Relaxed point defects in HfLi8O6 (R-3)

Each is one defect in a periodic cell, named by the atoms that it adds and removes. Nearby atoms may have rearranged, and its site needn't be the most stable one. Unless it was free, the lattice is the bulk crystal's, which may come from another functional.

One O vacancy (Hf8Li64O47), relaxed in r2SCAN:
119
Lattice="5.4433 9.4281 0 0 -18.8563 0 0 6.2854 -10.2354" pbc="T T T"
Hf 2.719 -7.851 -10.229
Hf 2.718 1.556 -10.225
Li 0.005 -9.419 -10.061
Li 2.691 -4.718 -10.074
Li 2.802 4.573 -10.108
Li 5.443 9.42 -10.061
O 1.818 -9.261 -8.974
O 1.921 -6.353 -8.989
O 4.568 -4.583 -8.995
O 1.699 -3.196 -8.989
O 4.647 -1.661 -8.993
O 1.834 0.117 -8.984
O 4.412 1.512 -8.982
O 1.922 3.034 -8.975
O 4.563 4.832 -8.998
O 4.658 7.772 -8.985
O 4.411 10.948 -8.985
Li 1.054 -10.845 -8.353
Li 0.732 -7.757 -8.361
Li 3.79 -6.172 -8.365
Li 0.921 -4.9 -8.361
Li 3.462 -3.066 -8.364
Li 1.072 -1.473 -8.36
Li 3.647 -0.204 -8.36
Li 0.731 1.642 -8.36
Li 0.917 4.476 -8.352
Li 3.447 6.364 -8.379
Li 3.627 9.219 -8.368
Li 3.791 3.238 -8.349
Li 1.808 -9.221 -6.974
Li 1.989 -6.365 -6.983
Li 4.542 -4.514 -6.981
Li 1.657 -3.252 -6.982
Li 4.717 -1.679 -6.981
Li 1.805 0.187 -6.98
Li 4.378 1.455 -6.977
Li 1.99 3.048 -6.972
Li 4.516 4.908 -6.987
Li 4.708 7.766 -6.987
Li 4.372 10.891 -6.987
Li 1.639 6.177 -6.903
O 0.804 -7.77 -6.362
O 3.753 -6.233 -6.362
O 0.887 -4.844 -6.365
O 3.522 -3.07 -6.36
O 1.03 -1.525 -6.36
O 3.615 -0.141 -6.363
O 0.799 1.644 -6.357
O 3.752 3.188 -6.36
O 3.528 6.366 -6.351
O 3.616 9.298 -6.361
O 1.027 -10.929 -6.343
O 0.894 4.567 -6.341
Li 0.007 -9.435 -5.289
Li 2.726 -4.714 -5.287
Li 2.731 4.701 -5.275
Li 5.441 9.424 -5.291
Hf 2.725 -10.994 -5.113
Hf 0 -6.284 -5.116
Hf 2.722 -1.575 -5.113
Hf 5.442 12.564 -5.109
Li 5.439 6.291 -4.95
Li 2.722 -7.85 -4.942
Li 5.426 -3.146 -4.913
Li 2.722 1.567 -4.937
O 1.83 -12.438 -3.867
O 1.923 -9.503 -3.864
O 4.549 -7.725 -3.861
O 1.692 -6.333 -3.868
O 4.64 -4.793 -3.859
O 1.827 -3.011 -3.863
O 4.415 -1.634 -3.865
O 1.927 -0.084 -3.865
O 4.556 1.704 -3.87
O 1.69 3.084 -3.86
O 4.637 4.631 -3.866
O 4.414 7.81 -3.863
Li 0.741 -10.912 -3.252
Li 3.787 -9.317 -3.25
Li 0.923 -8.046 -3.252
Li 3.794 0.107 -3.251
Li 3.64 6.09 -3.251
Li 1.069 -14.038 -3.247
Li 3.454 -6.193 -3.245
Li 1.062 -4.607 -3.25
Li 3.627 -3.337 -3.237
Li 0.735 -1.478 -3.246
Li 0.922 1.366 -3.242
Li 3.454 3.224 -3.244
Li 1.802 -12.382 -1.871
Li 1.977 -9.509 -1.876
Li 4.516 -7.655 -1.873
Li 1.654 -6.39 -1.871
Li 4.708 -4.788 -1.858
Li 1.783 -2.957 -1.866
Li 4.394 -1.677 -1.879
Li 4.539 1.767 -1.877
Li 1.645 3.037 -1.867
Li 4.706 4.627 -1.862
Li 4.36 7.747 -1.878
Li 2.005 -0.097 -1.832
O 3.734 -9.371 -1.257
O 3.523 -6.2 -1.25
O 3.786 0.058 -1.276
O 1.027 -14.089 -1.244
O 0.815 -10.92 -1.245
O 0.899 -7.984 -1.245
O 1.028 -4.667 -1.244
O 3.596 -3.252 -1.224
O 0.783 -1.491 -1.247
O 0.883 1.432 -1.246
O 3.519 3.219 -1.242
O 3.609 6.153 -1.249
Li 0.01 -12.555 -0.154
Li 2.702 -7.859 -0.167
Li 2.746 1.599 -0.206
Li 5.432 6.293 -0.165
Hf 0.002 -9.426 -0.002
Hf 5.416 -9.43 -0.024
